Relaxed point defects in MgPoO3 (Pnma)

Each is one defect in a periodic cell, named by the atoms that it adds and removes. Nearby atoms may have rearranged, and its site needn't be the most stable one. Unless it was free, the lattice is the bulk crystal's, which may come from another functional.

Li in place of one Mg atom (LiMg15O48Po16, charge -1), loosely relaxed in r2SCAN:
80
Lattice="0 0 10.7016 -5.8933 -7.6461 5.3508 5.8933 -7.6461 5.3508" pbc="T T T"
O -0.31 -1.933 3.414
O -1.855 -4.331 3.575
O 1.056 -4.275 4.483
Po -0.256 -5.719 5.297
Mg -2.948 -3.825 5.344
Po 0.257 -1.897 5.362
O -2.663 -5.737 6.094
O 3.223 -5.729 6.088
O -1.038 -8.098 6.219
O 4.755 -8.097 6.153
O -1.055 -3.352 6.221
O 1.863 -8.088 7.134
O -3.918 -8.076 7.157
O 1.888 -3.351 7.161
O 0.275 -5.723 7.287
Po -2.67 -9.567 7.968
Po 3.256 -9.446 7.984
Li -5.806 -7.669 8.039
Mg -0.008 -7.644 8.028
Mg -0.006 -3.809 8.031
Po -3.245 -5.805 8.074
Po 2.667 -5.736 8.082
O -0.28 -9.566 8.769
O -0.286 -1.906 8.798
O -1.889 -11.93 8.894
O -1.867 -7.181 8.923
O 3.887 -7.245 8.904
O -1.928 -4.278 8.882
O 1.055 -11.949 9.833
O 1.028 -7.204 9.843
O 1.082 -4.318 9.805
O -4.769 -7.212 9.891
O -3.223 -9.564 9.963
O 2.665 -9.558 9.962
Po -0.254 -5.715 10.64
Po -0.254 -13.402 10.7
Mg -2.945 -11.466 10.71
Mg -2.916 -7.656 10.728
Mg 2.918 -7.647 10.727
Mg 2.946 -3.827 10.699
Po 0.255 -9.561 10.755
Po 0.228 -1.831 10.791
O 3.231 -5.736 11.449
O -2.64 -5.73 11.464
O -1.052 -11.023 11.575
O -1.056 -8.128 11.593
O 4.85 -8.082 11.551
O -1.036 -3.357 11.562
O 1.866 -10.994 12.491
O -4.001 -8.108 12.529
O 1.881 -8.132 12.508
O 1.896 -3.355 12.51
O 0.315 -13.364 12.645
O 0.29 -5.735 12.62
Po 3.203 -9.598 13.318
Po -2.69 -9.547 13.324
Mg -0.007 -11.476 13.393
Mg 0.004 -7.649 13.38
Mg 5.885 -7.644 13.378
Po -3.206 -5.706 13.438
Po 2.687 -5.724 13.431
Mg -0.003 -3.822 13.366
O -0.292 -9.566 14.142
O -1.895 -7.187 14.246
O 3.997 -7.169 14.226
O -1.889 -11.96 14.255
O 1.044 -11.948 15.194
O -4.855 -7.22 15.209
O 1.049 -7.168 15.164
O -3.232 -9.562 15.308
O 2.635 -9.564 15.292
Po -0.23 -13.463 15.964
Mg -2.927 -7.652 16.048
Mg 2.912 -7.635 16.015
Mg 2.947 -11.464 16.068
Po 0.251 -9.577 16.124
O -1.075 -10.986 16.944
O 1.925 -10.994 17.875
O 0.285 -13.386 17.954
Mg 0.022 -11.481 18.726

Li in place of one Mg atom (LiMg15O48Po16, charge +1), loosely relaxed in r2SCAN:
80
Lattice="0 0 10.7016 -5.8933 -7.6461 5.3508 5.8933 -7.6461 5.3508" pbc="T T T"
Mg -0.035 -3.829 2.707
O -0.326 -1.972 3.468
O -1.876 -4.317 3.586
O 1.046 -4.27 4.491
Mg -2.969 -7.62 5.349
Mg 2.882 -7.589 5.328
Po -0.283 -5.709 5.318
Mg -2.952 -3.83 5.333
Mg 2.92 -3.808 5.376
Po 0.265 -1.933 5.411
O 3.185 -5.711 6.038
O -2.694 -5.718 6.099
O -1.034 -8.038 6.247
O -1.071 -3.368 6.234
O 4.838 -7.93 6.358
O -3.836 -8.112 7.161
O 1.896 -8.02 7.155
O 1.893 -3.319 7.168
O 0.285 -5.701 7.3
Po -2.621 -9.606 7.973
Po 3.273 -9.415 8.034
Mg -0.002 -3.826 8.007
Mg 0.021 -0.027 7.992
Mg 0.01 -7.592 8.054
Po -3.232 -5.805 8.086
Po 2.713 -5.785 8.052
Li -5.491 -7.972 8.174
O -0.259 -9.517 8.757
O -0.292 -1.936 8.768
O -1.86 -11.922 8.891
O -1.864 -7.097 8.95
O -1.993 -4.273 8.861
O 3.823 -7.285 8.978
O 1.035 -11.845 9.778
O 1.049 -7.118 9.841
O -4.745 -7.227 9.875
O 0.997 -4.113 9.905
O -3.19 -9.563 9.967
O 2.64 -9.555 10.004
Po -0.381 -13.356 10.365
Po 0.291 -9.622 10.732
Mg -2.921 -7.657 10.722
Po -0.321 -5.781 10.696
Po 0.396 -2.119 10.702
Mg 2.905 -7.635 10.762
O -2.62 -5.721 11.454
O 3.232 -5.717 11.456
O -1.015 -11.056 11.623
O -1.015 -8.059 11.562
O 4.859 -8.098 11.58
O -1.062 -3.317 11.604
O -0.352 -14.39 12.304
O 1.796 -10.993 12.496
O -3.99 -8.092 12.501
O 1.893 -3.351 12.484
O 1.951 -8.053 12.587
O 0.292 -5.73 12.655
Po 3.205 -9.633 13.33
Po -2.7 -9.507 13.299
Mg 0.002 -7.632 13.396
Po -3.209 -5.707 13.439
Po 2.66 -5.725 13.409
Mg -0.027 -11.304 13.486
O -1.811 -12.017 14.244
O -0.309 -9.485 14.188
O -1.929 -7.194 14.244
O 4.094 -7.074 14.321
O 1.05 -12.007 15.112
O -4.857 -7.113 15.073
O 1.035 -7.168 15.186
O -3.254 -9.558 15.299
O 2.701 -9.517 15.314
Po -0.23 -13.5 15.941
Mg -2.84 -11.484 16.025
Mg 2.921 -11.439 16.087
Po 0.275 -9.459 16.161
O -1.052 -10.914 16.927
O 1.926 -10.93 17.836
O 0.299 -13.368 17.932
Mg 0.077 -11.415 18.621

Li in place of one Mg atom (LiMg15O48Po16, charge +3), loosely relaxed in r2SCAN:
80
Lattice="0 0 10.7016 -5.8933 -7.6461 5.3508 5.8933 -7.6461 5.3508" pbc="T T T"
O -0.552 -1.995 3.366
O -1.783 -4.477 3.686
O 1.009 -4.278 4.495
Po -0.282 -5.765 5.308
Mg -2.945 -3.822 5.35
Po 0.168 -1.995 5.391
O -2.741 -5.753 6.145
O 3.269 -5.733 6.09
O -1.06 -8.113 6.207
O -1.072 -3.383 6.264
O 4.524 -8.453 6.414
O 1.892 -8.033 7.139
O -3.904 -7.996 7.203
O 1.918 -3.432 7.171
O 0.295 -5.733 7.313
Po -2.63 -9.638 8.021
Po 3.34 -9.195 7.997
Mg 0.002 -7.646 8.024
Po 2.625 -5.632 8.026
Mg -0.016 -3.851 8.003
Mg 0.006 -11.444 8.052
Po -3.332 -6.098 8.056
O -0.294 -9.558 8.736
O 3.902 -7.296 8.844
O -2.26 -4.484 8.815
O -0.334 -1.997 8.789
O -1.911 -11.87 8.884
O -1.89 -7.264 8.909
O -4.521 -6.834 9.632
O 1.077 -11.91 9.784
O 1.057 -7.187 9.845
O 1.021 -4.214 9.844
O 2.742 -9.537 9.907
O -3.27 -9.558 9.958
Po -0.168 -13.293 10.658
Mg -2.945 -11.468 10.699
Po 0.282 -9.522 10.74
Mg -2.932 -7.659 10.746
Mg 2.943 -7.59 10.715
Po -0.295 -5.743 10.673
Mg -2.943 -3.82 10.699
Mg 2.945 -3.822 10.7
Po 0.288 -2.103 10.735
O 3.295 -5.708 11.446
O 4.878 -8.125 11.544
O -2.609 -5.745 11.499
O -0.997 -3.545 11.484
O -1.005 -11.018 11.552
O -1.063 -8.132 11.596
O 1.791 -10.818 12.367
O -4.071 -8.179 12.445
O 1.958 -7.994 12.542
O 1.82 -3.288 12.467
O 0.308 -5.772 12.617
O 0.556 -13.297 12.683
Po 3.158 -9.555 13.286
Po -2.697 -9.511 13.324
Li 0.001 -15.285 13.378
Mg 0.043 -11.388 13.372
Mg -5.892 -7.645 13.375
Mg -0.001 -7.645 13.375
Po 2.699 -5.781 13.428
Mg -0.038 -3.902 13.377
Po -3.152 -5.727 13.464
O -0.308 -9.519 14.132
O -1.963 -7.3 14.206
O -1.815 -12 14.285
O 4.067 -7.121 14.3
O -4.878 -7.167 15.206
O 1.059 -7.165 15.157
O 1.004 -11.746 15.263
O -3.295 -9.583 15.306
O 2.608 -9.544 15.251
Po -0.29 -13.179 16.017
Mg -2.942 -7.699 16.034
Mg 2.931 -7.631 16.006
Po 0.296 -9.545 16.075
O -1.016 -11.086 16.904
O 2.273 -10.809 17.936
O 0.336 -13.293 17.964

Li in place of one Mg atom (LiMg15O48Po16, charge +2, atomic moments summing to 0.9 μB), loosely relaxed in r2SCAN:
80
Lattice="0 0 10.7016 -5.8933 -7.6461 5.3508 5.8933 -7.6461 5.3508" pbc="T T T"
O -0.547 -1.984 3.363
O -1.776 -4.475 3.671
O 1.013 -4.272 4.482
Po -0.286 -5.752 5.298
Mg -2.942 -3.825 5.333
Mg 2.937 -3.818 5.319
Po 0.193 -1.952 5.38
O -2.693 -5.742 6.114
O 3.24 -5.731 6.079
O -1.06 -8.102 6.214
O -1.065 -3.354 6.237
O 4.511 -8.453 6.413
O 1.88 -8.029 7.144
O -3.908 -7.992 7.196
O 1.898 -3.423 7.156
O 0.287 -5.724 7.307
Mg -0.048 -11.457 8.035
Po -2.662 -9.546 7.987
Po 3.345 -9.176 7.996
Li -5.839 -7.629 8.001
Mg -0.01 -7.629 8.043
Po 2.613 -5.625 8.022
Mg -0.065 -3.846 8.013
Po -3.313 -5.941 8.069
O -0.289 -9.551 8.746
O -0.296 -1.969 8.783
O -1.894 -11.936 8.897
O 3.889 -7.28 8.854
O -1.91 -7.238 8.913
O -2.023 -4.336 8.863
O 1.067 -11.895 9.779
O 1.049 -7.18 9.844
O -4.666 -7.024 9.752
O -3.266 -9.56 9.945
O 2.749 -9.533 9.909
O 1.035 -4.193 9.858
Po -0.21 -13.283 10.643
Po 0.276 -9.53 10.734
Mg -2.94 -7.667 10.738
Mg 2.92 -7.589 10.729
Po -0.298 -5.722 10.675
Mg -2.904 -3.796 10.703
Po 0.325 -2.108 10.733
O -1.017 -11.017 11.54
O 4.887 -8.089 11.54
O -2.617 -5.745 11.48
O 3.267 -5.717 11.463
O -0.969 -3.542 11.513
O -1.067 -8.144 11.592
O 1.829 -10.908 12.417
O -4.057 -8.18 12.467
O 1.933 -8.049 12.53
O 1.824 -3.261 12.462
O 0.416 -13.335 12.637
O 0.301 -5.776 12.626
Po 3.175 -9.587 13.306
Po -2.701 -9.539 13.329
Mg 0.019 -11.426 13.378
Mg -5.884 -7.654 13.398
Mg 0.004 -7.662 13.373
Po 2.704 -5.789 13.437
Mg -0.029 -3.894 13.381
Po -3.154 -5.734 13.46
O -0.313 -9.546 14.142
O -1.862 -11.956 14.25
O -1.951 -7.289 14.21
O 4.045 -7.168 14.284
O 1.054 -11.861 15.228
O 1.042 -7.18 15.161
O -4.874 -7.15 15.2
O -3.286 -9.574 15.32
O 2.609 -9.556 15.256
Po -0.209 -13.343 15.978
Mg -2.964 -7.661 16.04
Mg 2.915 -7.643 16.003
Mg -2.893 -11.474 16.068
Po 0.266 -9.54 16.1
O -1.026 -11.015 16.925
O 0.351 -13.317 17.946
O 2.3 -10.799 17.931
